Relaxed structures: Fm-3m Al(111) on P-3m1 La2O2Se(0001)

19 cells of Al(111) on 9 of La2O2Se(0001), with [5-3-2] along [11-20]; the film is strained by −0.3% and −0.3% in the plane and +0.4% along its normal. The learned potential PET-MAD placed the film on the substrate, for up to three pairs of terminations. DFT then relaxed up to 6 Å on each side of the interface, with the rest of the substrate held and the rest of the film rigid, and the same atoms of each slab alone.

The interface (Al114La54O54Se27), relaxed in r2SCAN+rVV10:
249
Lattice="12.222 0 0 -6.111 10.5846 0 0 0 48" pbc="T T F"
O -0.002 2.351 7.177
O 4.072 2.351 7.177
O 8.146 2.351 7.177
O -2.039 5.879 7.177
O 2.035 5.879 7.177
O 6.109 5.879 7.177
O -4.076 9.407 7.177
O -0.002 9.407 7.177
O 4.072 9.407 7.177
La 2.034 1.176 7.721
La 6.108 1.176 7.721
La 10.182 1.176 7.721
La -0.003 4.704 7.721
La 4.071 4.704 7.721
La 8.145 4.704 7.721
La -2.04 8.232 7.721
La 2.034 8.232 7.721
La 6.108 8.232 7.721
Se -0.001 0.003 9.802
Se 4.073 0.003 9.802
Se 8.147 0.003 9.802
Se -2.038 3.531 9.802
Se 2.036 3.531 9.802
Se 6.11 3.531 9.802
Se -4.075 7.059 9.802
Se -0.001 7.059 9.802
Se 4.073 7.059 9.802
La 0 2.352 11.875
La 4.074 2.352 11.875
La 8.148 2.352 11.875
La -2.037 5.88 11.875
La 2.037 5.88 11.875
La 6.111 5.88 11.875
La -4.074 9.409 11.875
La 0 9.409 11.875
La 4.074 9.409 11.875
O 2.037 1.176 12.505
O 6.111 1.176 12.505
O 10.185 1.176 12.505
O 0 4.704 12.505
O 4.074 4.704 12.505
O 8.148 4.704 12.505
O -2.037 8.232 12.505
O 2.037 8.232 12.505
O 6.111 8.232 12.505
O 0 2.352 14.275
O 4.074 2.352 14.275
O 8.148 2.352 14.275
O -2.037 5.88 14.275
O 2.037 5.88 14.275
O 6.111 5.88 14.275
O -4.074 9.409 14.275
O 0 9.409 14.275
O 4.074 9.409 14.275
La 2.037 1.176 14.906
La 6.111 1.176 14.906
La 10.185 1.176 14.906
La 0 4.704 14.906
La 4.074 4.704 14.906
La 8.148 4.704 14.906
La -2.037 8.232 14.906
La 2.037 8.232 14.906
La 6.111 8.232 14.906
Se 0 0 16.967
Se 4.074 0 16.967
Se 8.148 0 16.967
Se -2.037 3.528 16.967
Se 2.037 3.528 16.967
Se 6.111 3.528 16.967
Se -4.074 7.056 16.967
Se 0 7.056 16.967
Se 4.074 7.056 16.967
La 0 2.352 19.028
La 4.074 2.352 19.028
La 8.148 2.352 19.028
La -2.037 5.88 19.028
La 2.037 5.88 19.028
La 6.111 5.88 19.028
La -4.074 9.409 19.028
La 0 9.409 19.028
La 4.074 9.409 19.028
O 2.037 1.176 19.658
O 6.111 1.176 19.658
O 10.185 1.176 19.658
O 0 4.704 19.658
O 4.074 4.704 19.658
O 8.148 4.704 19.658
O -2.037 8.232 19.658
O 2.037 8.232 19.658
O 6.111 8.232 19.658
O 0 2.352 21.428
O 4.074 2.352 21.428
O 8.148 2.352 21.428
O -2.037 5.88 21.428
O 2.037 5.88 21.428
O 6.111 5.88 21.428
O -4.074 9.409 21.428
O 0 9.409 21.428
O 4.074 9.409 21.428
La 2.037 8.232 22.047
La 2.037 1.176 22.059
La 6.1 1.182 22.056
La 10.186 1.192 22.056
La 0 4.692 22.056
La 4.087 4.695 22.056
La 8.148 4.704 22.084
La -2.052 8.226 22.055
La 6.121 8.238 22.056
Se 12.183 0.02 24.066
Se 8.136 0.112 24.064
Se 2.071 3.55 24.067
Se -0.09 6.99 24.062
Se 4.176 7.011 24.063
Se -2.035 10.543 24.064
Se 6.147 3.507 24.244
Se -2.04 3.569 24.244
Se 8.11 7.032 24.24
La 2.094 5.974 26.001
La 0.052 9.311 25.998
La 3.963 9.412 26.003
La 4.081 2.199 26.184
La 0.128 2.433 26.185
La -4.211 9.477 26.178
La 6.038 5.825 26.347
La -2.045 5.967 26.343
O 2.038 8.232 26.273
O 2.039 1.173 26.39
La 8.223 2.312 26.352
O 6.244 0.921 26.872
O 10.46 1.097 26.874
O 3.854 4.502 26.878
O 0.146 4.951 26.873
O 5.828 8.236 26.863
O -2.112 8.511 26.858
O 8.147 4.709 26.951
Al 6.192 0.472 28.688
Al 10.84 0.821 28.679
Al 3.43 4.305 28.681
Al 0.542 5.144 28.688
Al 5.469 8.481 28.678
Al -2.05 8.982 28.659
Al 8.148 4.706 28.805
Al 3.029 6.962 29.276
Al 0.429 8.011 29.271
Al 2.634 9.738 29.279
Al 3.647 1.293 29.366
Al 1.125 2.524 29.363
Al 5.877 3.137 29.354
Al -1.59 3.522 29.367
Al -4.291 7.46 29.369
Al -4.799 10.3 29.366
Al 8.386 1.957 29.521
Al 5.644 5.866 29.52
Al -1.827 6.298 29.518
Al 2.373 5.413 31.533
Al -0.546 9.341 31.537
Al 4.314 9.91 31.546
Al 7.81 0.398 31.647
Al 0.412 0.997 31.63
Al 5.284 1.512 31.594
Al 2.707 2.663 31.635
Al 0.134 3.799 31.612
Al -0.161 6.532 31.641
Al 2.055 8.228 31.605
Al 6.838 8.778 31.6
Al -3.097 10.43 31.629
Al 10.105 2.067 31.652
Al 7.492 3.25 31.684
Al 4.91 4.326 31.652
Al -2.477 4.839 31.674
Al 7.236 5.993 31.677
Al 4.606 7.153 31.654
Al -2.763 7.697 31.665
Al 4.624 0.06 33.932
Al 9.448 0.618 33.932
Al 2.051 1.175 33.932
Al 6.875 1.732 33.932
Al -0.522 2.289 33.932
Al 4.302 2.846 33.932
Al 9.127 3.403 33.932
Al 1.729 3.96 33.932
Al 6.553 4.517 33.932
Al -0.844 5.074 33.932
Al 3.98 5.631 33.932
Al -3.417 6.188 33.932
Al 1.407 6.745 33.932
Al 6.232 7.303 33.932
Al -1.166 7.86 33.932
Al 3.659 8.417 33.932
Al -3.739 8.974 33.932
Al 1.086 9.531 33.932
Al 5.91 10.088 33.932
Al 6.232 0.246 36.238
Al 11.056 0.803 36.238
Al 3.659 1.36 36.238
Al 8.483 1.917 36.238
Al 1.086 2.475 36.238
Al 5.91 3.032 36.238
Al -1.487 3.589 36.238
Al 3.337 4.146 36.238
Al 8.162 4.703 36.238
Al 0.764 5.26 36.238
Al 5.589 5.817 36.238
Al -1.809 6.374 36.238
Al 3.015 6.931 36.238
Al 7.84 7.488 36.238
Al 0.442 8.045 36.238
Al 5.267 8.602 36.238
Al -2.131 9.16 36.238
Al 2.694 9.717 36.238
Al -4.704 10.274 36.238
Al 7.846 0.428 38.539
Al 0.448 0.985 38.539
Al 5.273 1.542 38.539
Al 10.097 2.099 38.539
Al 2.7 2.656 38.539
Al 7.524 3.214 38.539
Al 0.127 3.771 38.539
Al 4.951 4.328 38.539
Al -2.446 4.885 38.539
Al 2.378 5.442 38.539
Al 7.202 5.999 38.539
Al -0.195 6.556 38.539
Al 4.629 7.113 38.539
Al -2.768 7.67 38.539
Al 2.056 8.227 38.539
Al 6.881 8.784 38.539
Al -0.517 9.341 38.539
Al 4.308 9.899 38.539
Al -3.09 10.456 38.539
Al 4.632 0.053 40.862
Al 9.457 0.61 40.862
Al 2.059 1.167 40.862
Al 6.884 1.724 40.862
Al -0.514 2.281 40.862
Al 4.31 2.838 40.862
Al 9.135 3.395 40.862
Al 1.737 3.952 40.862
Al 6.562 4.51 40.862
Al -0.836 5.066 40.862
Al 3.989 5.624 40.862
Al -3.409 6.181 40.862
Al 1.416 6.738 40.862
Al 6.24 7.295 40.862
Al -1.157 7.852 40.862
Al 3.667 8.409 40.862
Al -3.73 8.966 40.862
Al 1.094 9.523 40.862
Al 5.919 10.08 40.862

The strained slab of Fm-3m Al(111) alone (Al114), relaxed in r2SCAN+rVV10:
114
Lattice="12.222 0 0 -6.111 10.5846 0 0 0 25.6" pbc="T T F"
Al 6.202 0.234 6.994
Al 11.027 0.791 6.994
Al 3.629 1.348 6.994
Al 8.454 1.905 6.994
Al 1.056 2.462 6.994
Al 5.881 3.019 6.994
Al -1.517 3.577 6.994
Al 3.308 4.134 6.994
Al 8.132 4.691 6.994
Al 0.735 5.248 6.994
Al 5.559 5.805 6.994
Al -1.839 6.362 6.994
Al 2.986 6.919 6.994
Al 7.81 7.476 6.994
Al 0.413 8.033 6.994
Al 5.237 8.59 6.994
Al -2.16 9.147 6.994
Al 2.664 9.704 6.994
Al -4.733 10.262 6.994
Al 7.82 0.423 9.345
Al 0.423 0.98 9.345
Al 5.247 1.537 9.345
Al 10.072 2.094 9.345
Al 2.674 2.651 9.345
Al 7.499 3.209 9.345
Al 0.101 3.766 9.345
Al 4.926 4.323 9.345
Al -2.472 4.88 9.345
Al 2.352 5.437 9.345
Al 7.177 5.994 9.345
Al -0.221 6.551 9.345
Al 4.604 7.108 9.345
Al -2.794 7.665 9.345
Al 2.031 8.222 9.345
Al 6.855 8.779 9.345
Al -0.542 9.336 9.345
Al 4.282 9.894 9.345
Al -3.115 10.451 9.345
Al 4.609 0.057 11.647
Al 9.434 0.614 11.647
Al 2.036 1.171 11.647
Al 6.861 1.728 11.647
Al -0.537 2.285 11.647
Al 4.288 2.842 11.647
Al 9.112 3.399 11.647
Al 1.714 3.956 11.647
Al 6.539 4.513 11.647
Al -0.859 5.071 11.647
Al 3.966 5.628 11.647
Al -3.432 6.185 11.647
Al 1.393 6.742 11.647
Al 6.217 7.299 11.647
Al -1.18 7.856 11.647
Al 3.644 8.413 11.647
Al -3.753 8.97 11.647
Al 1.071 9.527 11.647
Al 5.896 10.084 11.647
Al 6.217 0.242 13.953
Al 11.042 0.799 13.953
Al 3.644 1.357 13.953
Al 8.469 1.914 13.953
Al 1.071 2.471 13.953
Al 5.896 3.028 13.953
Al -1.502 3.585 13.953
Al 3.323 4.142 13.953
Al 8.147 4.699 13.953
Al 0.749 5.256 13.953
Al 5.574 5.813 13.953
Al -1.824 6.37 13.953
Al 3.001 6.927 13.953
Al 7.825 7.484 13.953
Al 0.428 8.042 13.953
Al 5.252 8.599 13.953
Al -2.145 9.156 13.953
Al 2.679 9.713 13.953
Al -4.718 10.27 13.953
Al 7.831 0.424 16.254
Al 0.434 0.982 16.254
Al 5.258 1.538 16.254
Al 10.082 2.096 16.254
Al 2.685 2.653 16.254
Al 7.51 3.21 16.254
Al 0.112 3.767 16.254
Al 4.936 4.324 16.254
Al -2.461 4.881 16.254
Al 2.363 5.438 16.254
Al 7.188 5.995 16.254
Al -0.21 6.552 16.254
Al 4.615 7.109 16.254
Al -2.783 7.666 16.254
Al 2.042 8.223 16.254
Al 6.866 8.781 16.254
Al -0.531 9.338 16.254
Al 4.293 9.895 16.254
Al -3.104 10.452 16.254
Al 4.618 0.049 18.577
Al 9.442 0.606 18.577
Al 2.044 1.163 18.577
Al 6.869 1.72 18.577
Al -0.529 2.277 18.577
Al 4.296 2.834 18.577
Al 9.12 3.392 18.577
Al 1.723 3.949 18.577
Al 6.547 4.506 18.577
Al -0.85 5.063 18.577
Al 3.974 5.62 18.577
Al -3.423 6.177 18.577
Al 1.401 6.734 18.577
Al 6.226 7.291 18.577
Al -1.172 7.848 18.577
Al 3.653 8.405 18.577
Al -3.745 8.962 18.577
Al 1.079 9.519 18.577
Al 5.904 10.076 18.577
